Relaxed surfaces of HoSe (Fm-3m)

Miller indices refer to the conventional cell with roughly a = 5.6 Å. A slab's termination, or an adsorbate's site, needn't be the most stable one. Unless it was free, the lattice is the bulk crystal's, which may come from another functional.

A (100) slab (5 Ho and 5 Se atoms), relaxed in r2SCAN:
10
Lattice="4.0299 0 0 0 4.0299 0 0 0 26.7383" pbc="T T F"
Se 0 0 7.338
Ho 2.015 2.015 7.868
Ho 0 0 10.282
Se 2.015 2.015 10.601
Se 0 0 13.369
Ho 2.015 2.015 13.369
Se 2.015 2.015 16.137
Ho 0 0 16.456
Ho 2.015 2.015 18.871
Se 0 0 19.4
